Relaxed point defects in MnFeCo2 (P4/mmm)

Each is one defect in a periodic cell, named by the atoms that it adds and removes. Nearby atoms may have rearranged, and its site needn't be the most stable one. Unless it was free, the lattice is the bulk crystal's, which may come from another functional.

Pd in place of one Mn atom (Co32Fe16Mn15Pd, net moment 143.7 μB), relaxed in r2SCAN:
64
Lattice="0 8.0458 -5.6765 8.0458 0 -5.6765 0 -8.0458 -5.6765" pbc="T T T"
Co 6.019 0.002 -15.595
Fe 6.036 -2.012 -14.186
Mn 4.027 0.002 -14.19
Fe 6.036 2.016 -14.186
Co 6.037 -4.022 -12.77
Co 4.026 -2.011 -12.77
Co 2.035 0.002 -12.785
Co 6.038 0.002 -12.77
Co 4.026 2.015 -12.77
Co 6.037 4.026 -12.77
Fe 6.032 -6.025 -11.352
Mn 4.027 -4.021 -11.352
Fe 2.022 -2.016 -11.352
Fe 6.038 -2.01 -11.352
Pd 0.004 0.002 -11.352
Mn 4.033 0.002 -11.352
Fe 2.022 2.02 -11.352
Fe 6.038 2.014 -11.352
Mn 4.027 4.025 -11.352
Fe 6.031 6.029 -11.352
Co 4.028 -6.031 -9.933
Co 2.016 -4.02 -9.933
Co 6.037 -4.022 -9.933
Co 0.004 -2.029 -9.918
Co 4.026 -2.01 -9.933
Co 2.035 0.002 -9.918
Co 6.038 0.002 -9.933
Co 0.004 2.033 -9.918
Co 4.026 2.015 -9.933
Co 2.016 4.024 -9.933
Co 6.037 4.026 -9.933
Co 4.028 6.035 -9.933
Fe 2.018 -6.03 -8.517
Mn 0.004 -4.021 -8.513
Mn 4.027 -4.021 -8.513
Fe 2.018 -2.012 -8.509
Fe 6.036 -2.012 -8.517
Mn 0.004 0.002 -8.501
Mn 4.027 0.002 -8.513
Fe 2.018 2.016 -8.509
Fe 6.036 2.016 -8.517
Mn 0.004 4.025 -8.513
Mn 4.027 4.025 -8.513
Fe 2.018 6.034 -8.517
Co 0.004 -6.013 -7.108
Co 2.016 -4.022 -7.093
Co 0.004 -2.01 -7.094
Co 4.028 -2.011 -7.093
Co 2.016 0.002 -7.093
Co 6.019 0.002 -7.108
Co 0.004 2.014 -7.093
Co 4.028 2.015 -7.093
Co 2.016 4.026 -7.093
Co 0.004 6.017 -7.108
Mn 0.004 -4.015 -5.675
Fe 2.016 -2.01 -5.675
Mn 0.004 0.002 -5.675
Mn 4.021 0.002 -5.675
Fe 2.016 2.014 -5.675
Mn 0.004 4.019 -5.675
Co 0.004 -2.01 -4.257
Co 2.016 0.002 -4.257
Co 0.004 2.014 -4.257
Mn 0.004 0.002 -2.849

Pd in place of one Fe atom (Co32Fe15Mn16Pd, net moment 143 μB), relaxed in r2SCAN:
64
Lattice="0 8.0458 -5.6765 8.0458 0 -5.6765 0 -8.0458 -5.6765" pbc="T T T"
Mn 8.042 -0.004 -14.184
Co 6.034 -4.021 -12.771
Co 4.025 -2.012 -12.771
Co 8.044 -2.011 -12.771
Co 6.035 -0.002 -12.771
Mn 8.042 -4.019 -11.353
Fe 6.034 -2.011 -11.353
Mn 4.027 -0.004 -11.353
Fe 6.042 2.011 -11.353
Co 8.009 -6.034 -9.908
Co 6.034 -4.021 -9.935
Co 4.025 -2.012 -9.935
Co 8.044 -2.011 -9.935
Co 2.011 -0.037 -9.908
Co 6.035 -0.002 -9.935
Co 4.06 2.011 -9.908
Co 6.035 4.025 -9.935
Co 8.044 6.034 -9.935
Fe 6.034 -6.034 -8.515
Mn 4.027 -4.019 -8.522
Mn 8.042 -4.019 -8.508
Fe 2.011 -2.011 -8.515
Fe 6.034 -2.011 -8.515
Mn 4.027 -0.004 -8.508
Mn 8.042 -0.004 -8.522
Fe 2.011 2.011 -8.512
Fe 6.034 2.011 -8.515
Mn 4.027 4.027 -8.508
Mn 8.042 4.027 -8.522
Fe 6.034 6.034 -8.515
Co 4.06 -6.034 -7.122
Co 2.011 -3.986 -7.122
Co 6.035 -4.021 -7.095
Co 4.025 -2.011 -7.095
Co 8.044 -2.012 -7.095
Co 2.011 0.003 -7.094
Co 6.034 -0.002 -7.095
Co 0.003 2.011 -7.094
Co 4.02 2.011 -7.094
Co 8.009 2.011 -7.122
Co 2.011 4.02 -7.094
Pd 2.011 -6.034 -5.677
Mn 4.027 -4.019 -5.677
Fe 2.011 -2.004 -5.677
Fe 6.034 -2.011 -5.677
Mn 0 0 -5.677
Mn 4.023 0 -5.677
Mn 8.042 -0.004 -5.677
Fe 2.011 2.011 -5.677
Fe 6.027 2.011 -5.677
Mn 0 4.023 -5.677
Mn 4.023 4.023 -5.677
Fe 2.011 6.027 -5.677
Co 4.025 -2.011 -4.258
Co 2.011 0.003 -4.259
Co 6.034 -0.002 -4.258
Co 0.003 2.011 -4.259
Co 4.02 2.011 -4.259
Co 2.011 4.02 -4.259
Co 2.011 -3.986 -4.231
Fe 2.011 -2.011 -2.838
Mn 4.027 -0.004 -2.845
Fe 2.011 2.011 -2.841
Co 2.011 -0.037 -1.445

Pd in place of one Co atom (Co31Fe16Mn16Pd, net moment 145.2 μB), relaxed in r2SCAN:
64
Lattice="0 8.0458 -5.6765 8.0458 0 -5.6765 0 -8.0458 -5.6765" pbc="T T T"
Fe 5.977 2.014 -14.145
Co 4.027 -2.009 -12.771
Co 2.02 -0.001 -12.776
Co 6.034 -0.001 -12.765
Co 4.027 2.014 -12.771
Co 6.034 4.028 -12.765
Mn 4.026 -4.015 -11.348
Fe 2.019 -2.009 -11.349
Fe 6.034 -2.009 -11.349
Mn 4.028 -0.003 -11.348
Fe 6.044 2.014 -11.346
Mn 4.028 4.031 -11.348
Fe 6.034 6.036 -11.349
Co 6.038 -8.041 -9.932
Co 2.015 -4.021 -9.933
Co 6.039 -4.023 -9.932
Co 4.027 -2.009 -9.932
Co 2.015 0.005 -9.932
Co 6.038 0.003 -9.932
Pd 0.004 2.014 -9.932
Co 4.034 2.014 -9.932
Co 2.015 4.022 -9.932
Co 6.038 4.025 -9.933
Co 4.027 6.037 -9.932
Mn 0.004 -4.023 -8.516
Mn 4.026 -4.015 -8.517
Fe 2.019 -2.01 -8.516
Fe 6.034 -2.009 -8.516
Mn 0.004 -0.052 -8.477
Mn 4.028 -0.003 -8.517
Fe 2.077 2.014 -8.468
Fe 6.044 2.014 -8.519
Mn 4.028 4.031 -8.517
Fe 2.019 6.037 -8.516
Fe 6.034 6.036 -8.516
Mn 4.026 8.042 -8.517
Co 0.004 -6.032 -7.093
Co 2.02 -4.018 -7.1
Co 0.004 -2.009 -7.094
Co 4.027 -2.009 -7.094
Co 2.02 -0.001 -7.089
Co 6.034 -0.001 -7.1
Co 0.004 2.014 -7.096
Co 4.027 2.014 -7.094
Co 2.02 4.028 -7.089
Co 6.034 4.028 -7.1
Co 0.004 6.037 -7.094
Fe 2.077 -6.032 -5.72
Mn 0.004 -3.966 -5.712
Fe 2.019 -2.009 -5.673
Mn 0.004 0.004 -5.672
Mn 4.026 -0.003 -5.672
Fe 2.009 2.014 -5.67
Fe 5.977 2.014 -5.72
Mn 0.004 4.023 -5.672
Mn 0.004 7.994 -5.712
Co 0.004 -2.001 -4.256
Co 2.015 0.003 -4.256
Co 0.004 2.014 -4.256
Co 4.02 2.014 -4.256
Co 0.004 6.028 -4.256
Mn 0.004 -3.966 -2.8
Mn 0.004 0.004 -2.84
Fe 2.009 2.014 -2.842
